Relaxed structures: Ag(001) on TaC(001) (rock salt structure)

The metal film is strained to fit the substrate, and the learned potential PET-MAD placed it. DFT then relaxed the substrate's upper half and the film's two nearest planes, with the rest of the film rigid.

The substrate's slab alone (32 C and 32 Ta atoms), relaxed in r2SCAN+rVV10:
64
Lattice="6.2993 6.2993 0 -6.2993 6.2993 0 0 0 26.3197" pbc="T T F"
C 1.574 1.574 5.5
C -1.576 4.724 5.5
C 1.574 4.723 5.5
C 4.723 4.724 5.5
C -1.576 7.873 5.5
C 1.574 7.873 5.5
C 4.723 7.873 5.5
C 1.574 11.023 5.5
Ta -0.001 3.149 5.703
Ta 3.149 3.149 5.703
Ta -3.15 6.298 5.703
Ta -0.001 6.298 5.703
Ta 3.149 6.298 5.703
Ta 6.298 6.298 5.703
Ta -0.001 9.448 5.703
Ta 3.149 9.448 5.703
C 0 0 7.799
Ta -1.575 1.575 7.799
Ta 1.575 1.575 7.799
C -3.15 3.15 7.799
C 0 3.15 7.799
C 3.15 3.15 7.799
Ta -4.725 4.724 7.799
Ta -1.575 4.724 7.799
Ta 1.575 4.724 7.799
Ta 4.724 4.724 7.799
C -3.15 6.299 7.799
C 0 6.299 7.799
C 3.15 6.299 7.799
Ta -1.575 7.874 7.799
Ta 1.575 7.874 7.799
C 0 9.449 7.799
Ta 0 0.001 9.921
Ta -3.15 3.15 9.921
Ta 0 3.15 9.921
Ta 3.15 3.15 9.921
Ta -3.15 6.3 9.921
Ta 0 6.3 9.921
Ta 3.149 6.3 9.921
Ta 0 9.45 9.921
C -1.575 1.576 10.063
C 1.575 1.576 10.063
C -4.725 4.725 10.063
C -1.575 4.725 10.063
C 1.575 4.725 10.063
C 4.724 4.725 10.063
C -1.575 7.875 10.063
C 1.575 7.875 10.063
Ta -1.575 1.576 12.101
Ta 1.575 1.576 12.101
Ta -4.724 4.725 12.101
Ta -1.575 4.725 12.101
Ta 1.575 4.725 12.101
Ta 4.725 4.725 12.101
Ta -1.575 7.875 12.101
Ta 1.575 7.875 12.101
C 0 0.001 12.293
C -3.15 3.15 12.293
C 0 3.15 12.293
C 3.15 3.15 12.293
C -3.15 6.3 12.293
C 0 6.3 12.293
C 3.15 6.3 12.293
C 0 9.45 12.293

The strained film alone (36 Ag atoms), relaxed in r2SCAN+rVV10:
36
Lattice="6.2993 6.2993 0 -6.2993 6.2993 0 0 0 26.3197" pbc="T T F"
Ag 1.471 2.472 14.748
Ag -0.629 4.571 14.748
Ag 3.571 4.571 14.748
Ag -2.729 6.671 14.748
Ag 1.471 6.671 14.748
Ag 5.671 6.671 14.748
Ag -0.629 8.771 14.748
Ag 3.571 8.771 14.748
Ag 1.471 10.871 14.748
Ag -0.628 2.472 16.666
Ag -2.728 4.572 16.666
Ag 1.472 4.572 16.666
Ag -4.828 6.672 16.666
Ag -0.628 6.672 16.666
Ag 3.571 6.672 16.666
Ag -2.728 8.771 16.666
Ag 1.471 8.771 16.666
Ag -0.628 10.871 16.666
Ag 1.473 2.474 18.629
Ag -0.627 4.573 18.629
Ag 3.573 4.573 18.629
Ag -2.726 6.673 18.629
Ag 1.473 6.673 18.629
Ag 5.673 6.673 18.629
Ag -0.627 8.773 18.629
Ag 3.573 8.773 18.629
Ag 1.473 10.873 18.629
Ag -0.627 2.474 20.667
Ag -2.726 4.573 20.667
Ag 1.473 4.573 20.667
Ag -4.826 6.673 20.667
Ag -0.627 6.673 20.667
Ag 3.573 6.673 20.667
Ag -2.726 8.773 20.667
Ag 1.473 8.773 20.667
Ag -0.627 10.873 20.667
